Relaxed surfaces of CuMn2O4 (Imma)

Miller indices refer to the conventional cell with roughly a = 5.7 Å, b = 5.7 Å, c = 8.7 Å. A slab's termination, or an adsorbate's site, needn't be the most stable one. Unless it was free, the lattice is the bulk crystal's, which may come from another functional.

A (110) slab (6 Cu, 12 Mn and 24 O atoms, net moment 18.1 μB), relaxed in r2SCAN with the first 14 atoms held:
42
Lattice="5.9437 0 0 -0.4471 5.9702 0 0 0 25.5685" pbc="T T F"
Cu 1.325 2.943 11.197
O 3.043 0.08 12.114
O 5.711 0.068 12.131
Mn 4.352 1.478 12.227
Mn 4.129 4.463 12.227
O 2.994 2.887 12.323
O 5.661 2.876 12.34
Cu 1.436 0.013 13.256
O 4.431 1.554 14.14
O 4.239 4.22 14.153
Mn -0.211 2.956 14.256
Mn 2.761 2.956 14.256
O 1.283 1.691 14.358
O 1.091 4.357 14.371
Cu 4.053 5.921 7.789
O 0.052 2.854 8.004
O 2.534 3.017 7.979
O -0.115 5.851 8.013
Mn 1.408 1.524 8.072
Mn 1.188 4.343 8.119
O 2.759 0.025 8.224
Cu 4.256 2.871 8.844
Mn 2.924 0.012 10.234
O 1.434 1.228 10.171
O 1.181 4.625 10.207
Mn -0.43 5.937 10.165
O 4.279 1.39 10.292
O 4.019 4.714 10.275
Cu 4.031 5.898 15.247
O 2.745 0.066 16.124
O -0.049 2.936 16.22
O 2.531 3.056 16.191
O -0.194 5.917 16.193
Mn 1.398 1.486 16.285
Mn 1.129 4.521 16.264
Cu 4.335 2.994 17.663
O 1.515 1.256 18.136
O 1.112 4.732 18.13
Mn 0 0.005 18.281
Mn 3.058 0.005 18.259
O 4.485 1.231 18.335
O 4.069 4.747 18.337

A (001) slab (6 Cu, 12 Mn and 24 O atoms, net moment 20 μB), relaxed in r2SCAN with the first 17 atoms held:
42
Lattice="5.729 0 0 0 5.7476 0 0 0 26.6037" pbc="T T F"
Cu 0 1.539 10.718
O 1.572 4.447 11.513
O 4.156 4.447 11.513
Mn 2.864 0.134 11.744
Mn 2.864 3.008 11.744
O 1.572 1.569 11.975
O 4.156 1.569 11.975
Cu 0 4.477 12.769
O 0 0.32 13.938
O 2.864 0.317 13.946
Mn 1.432 1.594 13.93
Mn 4.297 1.594 13.93
O 0 2.87 13.915
O 2.864 2.867 13.922
Cu 2.864 4.458 15.091
O 1.292 1.618 15.885
O 4.437 1.618 15.885
O 1.216 1.538 7.352
O 4.513 1.538 7.352
Mn 0 0.124 7.483
Mn 0 2.939 7.482
O 1.257 4.401 7.67
O 4.472 4.401 7.67
Cu 2.864 1.506 8.233
Mn 1.434 4.424 9.533
Mn 4.295 4.424 9.533
O 0 3.162 9.639
O 2.864 3.162 9.554
O 0 5.686 9.609
O 2.864 5.725 9.56
Mn 0 0.173 16.003
Mn 0 3.081 16.03
O 1.232 4.523 16.163
O 4.497 4.523 16.163
Cu 2.864 1.908 17.32
O 0 0.26 17.95
O 2.864 0.244 18.311
Mn 1.49 4.737 18.353
Mn 4.239 4.737 18.353
Cu 0 1.972 18.524
O 2.864 3.48 18.466
O 0 3.697 18.938

A (001) slab (12 Cu, 24 Mn and 48 O atoms, net moment 38 μB), relaxed in r2SCAN with the first 30 atoms held:
84
Lattice="8.1152 0 0 0.0263 8.1151 0 0 0 27.3978" pbc="T T F"
Cu 5.116 1.055 11.513
Cu 1.072 5.113 11.513
O 1.995 0.164 12.307
O 0.171 1.994 12.307
O 6.066 4.222 12.307
O 4.241 6.052 12.307
Mn 0.063 0.063 12.538
Mn 2.099 2.092 12.538
Mn 4.134 4.121 12.538
Mn 6.17 6.15 12.538
O 4.027 2.19 12.769
O 2.203 4.02 12.769
O 8.098 6.247 12.769
O 6.274 8.077 12.769
Cu 7.197 3.129 13.564
Cu 3.152 7.186 13.564
Mn 6.166 0.079 14.724
O 4.253 0.195 14.732
O 6.059 1.995 14.709
Mn 4.143 2.108 14.724
O 2.228 2.221 14.74
O 4.034 4.021 14.716
Mn 2.121 4.137 14.724
O 0.208 4.252 14.732
O 2.014 6.052 14.709
Mn 0.099 6.165 14.724
O 6.299 6.279 14.74
O 8.105 8.079 14.716
Cu 1.09 1.087 15.885
Cu 5.161 5.144 15.885
Cu 5.118 5.102 7.835
O 5.944 0.143 8.075
O 4.289 1.973 8.075
O 1.987 4.282 8.075
O 0.162 5.943 8.074
Mn 4.083 0.149 8.239
Mn 6.148 1.968 8.22
Mn 0.162 4.082 8.239
Mn 1.987 6.141 8.219
O 3.916 6.323 8.349
O 6.336 3.896 8.35
O 8.073 2.15 8.457
O 2.176 8.066 8.457
Cu 3.108 3.098 9.096
Cu 7.141 7.118 9.083
Mn 2.063 0.058 10.321
Mn 0.065 2.063 10.322
O 0.163 0.162 10.355
O 1.984 1.977 10.359
O 6.268 2.188 10.403
O 8.063 3.98 10.381
Mn 6.169 4.09 10.364
O 4.248 4.234 10.35
O 6.05 6.03 10.352
Mn 4.11 6.155 10.364
O 2.208 6.26 10.403
O 4.006 8.05 10.381
O 6.068 0.197 16.662
O 4.261 2.01 16.662
O 2.04 4.235 16.679
O 0.197 6.083 16.679
Mn 4.134 0.077 16.847
Mn 0.083 4.127 16.821
Mn 2.143 6.181 16.846
Mn 6.185 2.12 16.864
O 8.061 2.243 16.901
O 6.314 3.995 16.9
O 4.05 6.332 16.879
O 2.3 8.087 16.88
Cu 3.009 3.217 18.183
Cu 7.297 7.057 18.182
O 4.079 0.021 18.71
O 6.218 2.153 18.714
Mn 2.136 0.171 19.017
Mn 4.248 6.194 19.017
O 0.267 0.17 19.098
Mn 0.04 2.015 19.062
O 1.918 2.011 19.141
Mn 6.086 4.091 19.062
O 4.241 4.325 19.098
O 6.088 5.969 19.141
O 2.338 6.375 19.148
Cu 1.076 5.117 19.413
O 7.923 3.853 19.479

A (121) slab (10 Cu, 20 Mn and 40 O atoms, net moment 30 μB), relaxed in r2SCAN with the first 24 atoms held:
70
Lattice="5.9437 0 0 2.3138 9.8047 0 0 0 26.6129" pbc="T T F"
O 5.661 3.504 11.11
Mn 4.352 2.185 11.585
O 3.043 0.865 12.061
O 5.711 0.862 12.081
O 4.239 5.478 12.204
O 7.035 5.693 12.346
Cu 4.086 7.462 12.513
Mn 2.761 4.37 12.821
Mn 5.733 4.37 12.821
Mn 6.89 9.272 12.821
Cu 1.436 1.277 13.129
O 4.431 3.046 13.296
O 1.283 3.261 13.438
O 2.479 7.874 13.581
O 5.755 7.877 13.56
Mn 7.113 6.555 14.056
O 5.804 5.235 14.532
O 2.528 5.232 14.552
O 4.686 0.044 14.675
O 1.538 0.258 14.817
Cu 4.533 2.027 14.983
Mn 1.393 3.837 15.291
Mn 2.55 8.739 15.291
Mn 5.522 8.739 15.291
O 2.764 1.371 7.026
O 7.086 6.305 7.205
O 4.082 6.49 7.567
Mn 1.682 0.242 7.779
Mn 2.566 5.282 7.881
Mn 5.668 5.294 7.886
Cu 6.938 8.004 8.025
Cu 3.676 2.352 8.227
O 1.14 4.146 8.344
O 4.137 4.171 8.579
O 2.681 8.766 8.618
O 5.321 8.824 8.668
Mn 4.049 7.455 9.199
O 1.516 1.056 9.727
O 5.379 6.206 9.81
O 4.276 1.33 9.871
Cu 1.336 3.031 9.923
O 2.857 6.137 9.89
Mn 2.366 9.786 10.298
Mn 4.209 4.85 10.388
Mn 5.315 9.789 10.371
Cu 7.098 6.716 10.648
O 4.044 8.472 10.848
O 6.835 8.694 10.96
O 3.001 3.51 11.076
Cu 4.21 5.691 15.573
O 7.191 7.441 15.79
O 4.039 7.657 15.813
O 6.218 2.425 15.892
O 2.89 2.488 15.984
Mn 1.605 1.204 16.491
O 5.254 9.679 17.047
O 1.456 4.466 17.083
O 2.663 9.603 17.051
O 4.486 4.551 17.246
Cu 4.651 0.579 17.67
Cu 7.031 6.935 17.738
Mn 2.99 3.36 17.814
Mn 5.939 3.354 17.756
Mn 4.017 8.388 17.831
O 1.542 2.161 18.145
O 4.477 2.336 18.341
O 5.27 7.104 18.372
Mn 3.947 5.782 18.642
O 2.757 7.23 18.567
O 2.935 4.424 19.261

A (211) slab (10 Cu, 20 Mn and 40 O atoms, net moment 32.1 μB), relaxed in r2SCAN with the first 24 atoms held:
70
Lattice="5.9869 0 0 -2.358 9.7633 0 0 0 26.6117" pbc="T T F"
Cu 0.094 0.032 11.075
Mn 1.845 3.205 11.393
Mn 4.838 3.205 11.393
Mn 0.666 8.087 11.393
Cu 3.595 6.378 11.711
O 0.358 4.382 11.825
O 3.542 4.44 12.082
O -0.634 9.315 12.081
O 2.039 9.313 12.066
Mn 3.246 1.019 12.625
O 2.095 2.488 13.183
O 4.768 2.486 13.168
O 0.592 7.361 13.168
O 3.775 7.419 13.424
Cu 0.538 5.423 13.539
Mn 3.468 3.714 13.856
Mn -0.705 8.596 13.856
Mn 2.289 8.596 13.856
Cu 0.41 2.005 14.174
O 3.16 0.009 14.288
O 0.357 0.068 14.545
O -1.146 4.941 14.53
O 2.168 4.943 14.545
Mn 3.69 6.41 15.088
O -0.829 8.634 7.408
Mn 0.517 0.265 8.006
O 5.149 1.553 8.215
O 1.696 1.699 8.161
O 3.6 6.538 8.381
O 0.566 6.4 8.556
Mn 0.378 2.804 8.849
Cu 3.405 1.402 8.93
Mn -0.896 7.613 8.853
Mn 2.126 7.579 8.922
Cu 3.378 4.786 9.054
O 3.562 8.78 9.371
O -0.889 4.113 9.65
O 1.694 4.064 9.634
O 0.684 8.719 9.616
Mn 0.472 5.448 10.19
O -0.723 6.835 10.725
O 0.213 2.001 10.871
O 3.343 2.052 10.913
O 1.82 6.645 10.854
O 3.389 3.011 15.648
O -0.755 7.881 15.623
O 2.548 7.872 15.648
O 0.574 3.06 15.898
Cu 3.309 1.066 16.009
Mn -0.932 4.193 16.317
Mn 2.061 4.246 16.342
Mn -2.063 9.136 16.298
O 4.989 0.589 16.838
O 3.609 5.439 16.778
Cu 0.835 7.419 16.756
O 1.629 0.621 16.904
O 0.751 5.48 16.964
Mn 0.457 1.977 17.583
O -0.792 3.36 18.076
O 1.973 3.534 18.109
O 3.945 8.416 18.105
Cu 4.274 6.56 18.374
O 0.971 8.401 18.412
Cu 3.524 2.563 18.727
Mn 0.545 4.704 18.772
Mn -0.467 9.559 18.821
Mn 2.406 9.571 18.777
O 0.353 0.941 19.195
O 3.339 0.847 19.463
O -0.606 5.733 19.543

A (121) slab (10 Cu, 20 Mn and 40 O atoms, net moment 32 μB), relaxed in r2SCAN with the first 25 atoms held:
70
Lattice="5.9437 0 0 2.3138 9.8047 0 0 0 26.6535" pbc="T T F"
O 2.479 7.874 11.13
O 5.755 7.877 11.11
Mn 7.113 6.555 11.606
O 2.528 5.232 12.102
O 5.804 5.235 12.081
O 4.686 0.044 12.224
O 1.538 0.258 12.366
Cu 4.533 2.027 12.533
Mn 1.393 3.837 12.841
Mn 2.55 8.739 12.841
Mn 5.522 8.739 12.841
Cu 4.197 5.647 13.149
O 7.192 7.416 13.316
O 4.044 7.631 13.458
O 2.926 2.439 13.601
O 6.202 2.442 13.581
Mn 1.617 1.12 14.076
O 2.622 9.605 14.552
O 5.289 9.601 14.572
O 1.503 4.413 14.695
O 4.299 4.628 14.837
Cu 7.294 6.397 15.004
Mn 2.997 3.304 15.312
Mn 5.969 3.304 15.312
Mn 4.154 8.207 15.312
O 2.865 5.715 7.224
O 1.625 0.893 7.254
O 4.554 1.049 7.586
Mn 4.097 4.655 7.851
Mn 5.365 9.641 7.901
Mn 2.517 9.677 7.91
Cu 1.29 2.592 8.027
Cu 1.786 6.724 8.27
O 3.939 8.523 8.367
O 5.653 3.509 8.598
O 6.964 8.501 8.585
O 3.033 3.237 8.725
Mn 4.499 2.027 9.211
O 5.837 0.775 9.831
O 4.259 5.441 9.79
O 3.322 0.688 9.902
O 7.071 5.704 9.907
Cu 4.086 7.41 9.954
Mn 2.805 4.319 10.372
Mn 5.751 4.388 10.358
Mn 6.98 9.21 10.401
Cu 1.616 1.274 10.664
O 4.515 3.036 10.859
O 1.32 3.254 10.982
Cu 4.64 0.268 15.571
O 1.713 2.002 15.809
O 4.515 2.227 15.836
O 5.543 6.827 15.817
O 2.948 6.867 16.03
Mn 4.322 5.57 16.511
O 5.718 4.315 17.044
O 3.136 4.112 17.102
O 4.252 8.852 17.076
O 7.164 8.919 17.224
Cu 1.513 4.965 17.685
Mn 5.744 7.714 17.742
Cu 1.878 1.434 17.762
Mn 4.632 2.932 17.849
Mn 2.753 7.791 17.836
O 4.261 6.565 18.16
O 7.242 6.728 18.341
O 3.644 1.479 18.468
O 6.133 1.973 18.495
Mn 5.176 0.376 18.649
O 2.734 8.921 19.224

A (013) slab (8 Cu, 16 Mn and 32 O atoms, net moment 26.3 μB), relaxed in r2SCAN with the first 22 atoms held:
56
Lattice="5.729 0 0 2.8645 9.6269 0 0 0 24.7223" pbc="T T F"
Mn 1.432 3.481 10.608
Mn 4.297 3.481 10.608
Mn 2.864 8.295 10.608
Cu 5.729 6.577 10.884
O 2.864 4.619 11.18
O 5.729 4.626 11.174
O 4.156 9.468 11.466
O 7.301 9.468 11.466
Mn 5.729 1.228 11.914
O 1.292 2.615 12.361
O 4.437 2.615 12.361
O 5.729 7.464 12.648
O 2.864 7.458 12.653
Cu 2.864 5.506 12.944
Mn 5.729 3.788 13.219
Mn 4.297 8.602 13.219
Mn 7.161 8.602 13.219
Cu 2.864 2.071 13.494
O 2.864 0.119 13.785
O 5.729 0.113 13.79
O 4.437 4.961 14.077
O 7.021 4.961 14.077
O 1.556 2.197 7.23
O 5.742 6.893 7.275
O 2.869 6.637 7.738
Mn 2.75 3.161 8.02
Mn 4.346 7.912 8.003
Mn 7.127 7.927 8.004
Cu 5.672 5.223 8.116
Cu 0.536 1.225 8.357
O 5.736 9.082 8.485
O 2.871 9.061 8.627
O 4.139 4.345 8.873
O 1.539 4.433 8.928
Mn 2.866 5.742 9.399
O 2.859 2.34 10.003
O 5.751 2.342 10.023
O 4.111 6.995 9.972
O 7.356 6.996 9.974
Cu 2.854 0.347 10.229
Mn 5.734 6.294 14.574
O 7.035 7.684 14.95
O 4.459 7.734 14.97
O 5.741 2.917 15.121
O 2.828 2.902 15.338
Cu 5.832 1.023 15.672
Cu 2.91 6.819 15.697
Mn 5.792 8.917 15.839
Mn 1.425 4.066 15.908
Mn 4.302 4.067 15.957
O 5.711 5.194 16.374
O 1.763 0.547 16.529
O 2.855 5.136 16.497
O 4.287 0.26 16.612
Mn 3.174 1.735 16.842
O 4.325 3.019 17.394

A (103) slab (8 Cu, 16 Mn and 32 O atoms, net moment 24 μB), relaxed in r2SCAN with the first 24 atoms held:
56
Lattice="5.7476 0 0 -2.829 9.6419 0 0 0 24.1654" pbc="T T F"
O 4.358 0.477 10.245
O 0.228 5.534 10.401
O 2.777 5.524 10.38
O 1.479 0.686 10.657
Cu 4.387 2.448 10.652
Mn 1.504 4.251 11.037
Mn 0.09 9.072 11.037
Mn 2.963 9.072 11.037
Cu -1.379 6.054 11.422
O 1.529 7.815 11.417
O 0.231 2.978 11.694
O 2.781 2.967 11.673
O -1.35 8.025 11.829
Mn 1.504 1.698 12.336
O 1.529 5.012 12.843
O 0.228 0.428 12.999
O 2.777 0.418 12.979
O -1.35 5.222 13.256
Cu 1.558 6.984 13.25
Mn 0.09 3.966 13.635
Mn 2.963 3.966 13.635
Mn -1.325 8.787 13.635
Cu 4.368 0.948 14.02
O 1.529 2.709 14.015
Mn 3.983 2.124 7.536
O 2.844 0.667 7.615
O 5.456 0.923 7.64
O -1.364 5.552 7.678
O 1.511 5.807 8.074
Mn 1.445 9.245 8.305
Cu -1.404 7.31 8.386
Mn 0.074 4.626 8.451
Mn 2.963 4.624 8.471
Cu 1.308 1.188 8.648
O 4.389 3.421 8.879
O 0.223 8.002 9.093
O 2.769 8.068 9.08
O 1.501 3.514 9.197
Mn 1.508 6.796 9.73
O -0.074 7.478 14.241
O 3.15 7.521 14.243
O 4.372 2.862 14.313
Mn -1.359 6.227 14.948
O 3.065 4.924 15.409
O -1.308 9.553 15.477
O -0.177 4.925 15.597
O 1.533 9.58 15.719
Cu 1.499 1.818 16.006
Mn 4.389 3.38 16.183
Cu 1.498 5.617 16.174
Mn 0.154 8.431 16.194
Mn 2.919 8.436 16.174
O -1.347 7.231 16.538
O -0.032 2.53 16.732
O 3.014 2.603 16.725
O 1.542 7.379 16.873

A (011) slab (12 Cu, 24 Mn and 48 O atoms, net moment 40 μB), relaxed in r2SCAN:
84
Lattice="5.9437 0 0 0.4218 10.0395 0 0 0 28.757" pbc="T T F"
Mn 4.738 9.044 7.145
O 4.556 0.544 8.298
Cu 1.75 7.414 8.286
O 5.935 8.042 8.304
Cu 4.494 2.425 8.429
O 3.355 8.318 8.375
O 0.181 3.287 8.647
O 1.588 5.568 8.631
O 4.537 5.662 8.622
O 1.467 0.782 8.682
O 2.871 3.248 8.718
Mn 4.642 7.345 9.495
Mn 6.287 9.906 9.513
Mn 1.472 2.434 9.633
Mn 3.026 4.878 9.568
Mn 6.061 4.895 9.552
Mn 3.293 9.95 9.586
O 4.72 9.045 10.496
O 1.541 4.114 10.644
O 5.935 6.524 10.608
O 4.519 4.276 10.724
O 3.272 6.535 10.661
O 0.145 1.602 10.826
O 1.624 9.28 10.799
O 2.689 1.44 10.887
Cu 4.361 2.393 11.356
Cu 1.594 7.387 11.359
Mn 1.293 0.712 11.988
Mn 4.476 5.747 11.965
Cu 4.616 9.063 12.51
Cu 1.386 4.048 12.621
O 6.274 9.989 13.209
O 1.29 2.157 13.289
O 4.405 2.417 13.339
O 2.986 4.922 13.346
O 5.661 4.933 13.286
O 4.404 7.2 13.299
O 1.624 7.434 13.345
O 2.938 9.913 13.283
Mn 2.77 1.487 14.379
Mn 5.729 1.526 14.369
Mn 4.327 4.015 14.378
Mn 2.924 6.503 14.388
Mn 5.884 6.542 14.378
Mn 1.566 9.034 14.378
O 1.086 0.595 15.412
O 5.668 3.107 15.411
O 4.249 5.612 15.418
O 4.25 0.829 15.458
O 2.993 3.096 15.471
O 1.421 5.872 15.468
O 2.802 8.08 15.548
O 6.138 8.156 15.474
Cu 1.324 3.981 16.136
Cu 4.459 9.006 16.247
Mn 4.178 2.282 16.792
Mn 1.418 7.317 16.769
Cu 1.116 0.642 17.398
Cu 4.293 5.636 17.401
O 2.565 6.427 17.931
O 5.965 6.589 17.87
O 4.135 3.753 18.033
O 1.508 8.789 17.958
O 2.719 1.505 18.149
O 5.382 1.494 18.096
O 1.169 3.915 18.113
O 4.356 9.024 18.261
Mn 1.238 5.595 19.124
Mn 2.592 3.134 19.205
Mn 5.628 3.151 19.189
Mn 5.783 8.119 19.171
Mn 2.788 8.163 19.244
Mn 4.012 0.684 19.262
O 5.783 4.781 20.039
O 4.117 2.367 20.135
O 1.122 2.461 20.126
O 2.529 4.742 20.11
O 1.244 7.247 20.075
Cu 4.16 5.604 20.328
O 5.721 9.751 20.382
Cu 0.96 0.615 20.471
O 4.098 7.485 20.459
O 3.141 10.027 20.453
Mn 4.338 9.024 21.612
